Relaxed point defects in TiC (Fm-3m)

Each is one defect in a periodic cell, named by the atoms that it adds and removes. Nearby atoms may have rearranged, and its site needn't be the most stable one. Unless it was free, the lattice is the bulk crystal's, which may come from another functional.

N in place of one C atom (C35NTi36), relaxed in LDA:
72
Lattice="0 -4.2608 8.5215 8.5215 0 4.2608 -4.2608 8.5215 0" pbc="T T T"
C 0.009 0.007 2.132
Ti 2.134 0.008 2.132
C 4.259 0.006 2.132
Ti 0.01 2.132 2.132
N 2.134 2.133 2.132
Ti -2.128 4.262 2.132
C 0.008 4.259 2.131
Ti 2.134 4.257 2.132
C -2.126 6.398 2.131
Ti 0.003 6.393 2.132
C 0.004 -2.128 4.263
Ti 0.003 0.002 4.262
C 2.134 0.007 4.258
Ti 4.264 0.002 4.262
C 6.395 0.002 4.262
Ti -2.127 2.132 4.262
C 0.008 2.132 4.256
Ti 2.134 2.133 4.256
C 4.26 2.132 4.257
Ti 6.395 2.132 4.262
C -2.126 4.263 4.262
Ti 0.003 4.263 4.262
C 2.134 4.257 4.257
Ti 4.264 4.263 4.262
Ti -2.127 6.392 4.261
C 0.003 6.393 4.262
Ti 2.134 6.394 4.261
C 4.264 6.393 4.262
Ti 0.004 -2.128 6.391
C 2.134 -2.127 6.397
Ti 4.263 -2.128 6.391
C 0.004 0.002 6.392
Ti 2.134 0.002 6.392
C 4.264 0.002 6.392
Ti 6.393 0.004 6.392
C -2.128 2.133 6.392
Ti 0.005 2.132 6.394
C 2.134 2.131 6.388
Ti 4.264 2.132 6.393
C 6.4 2.132 6.391
Ti -2.126 4.263 6.392
C 0.003 4.263 6.392
Ti 2.133 4.263 6.393
C 4.265 4.262 6.392
C 2.135 6.392 6.393
Ti 4.264 6.393 6.392
Ti 0.003 -4.259 8.523
C 0.008 -2.128 8.528
Ti 2.134 -2.129 8.529
C 4.26 -2.129 8.529
Ti 6.395 -2.128 8.523
C -2.127 0.002 8.523
Ti 0.004 0.002 8.523
C 2.133 -0.003 8.527
Ti 4.264 0.002 8.523
C 6.395 0.002 8.523
Ti -2.127 2.131 8.524
C 0.003 2.132 8.523
Ti 2.134 2.133 8.523
C 4.264 2.132 8.522
C -2.127 4.269 8.527
Ti 0.004 4.263 8.523
C 2.133 4.262 8.523
Ti 4.264 4.263 8.523
Ti 4.259 -2.128 10.653
C 6.39 -2.128 10.655
C 4.258 -0.003 10.653
Ti 6.396 0 10.653
C 2.133 2.128 10.653
Ti 4.264 2.133 10.654
Ti 2.135 4.263 10.653
C 4.263 4.263 10.654
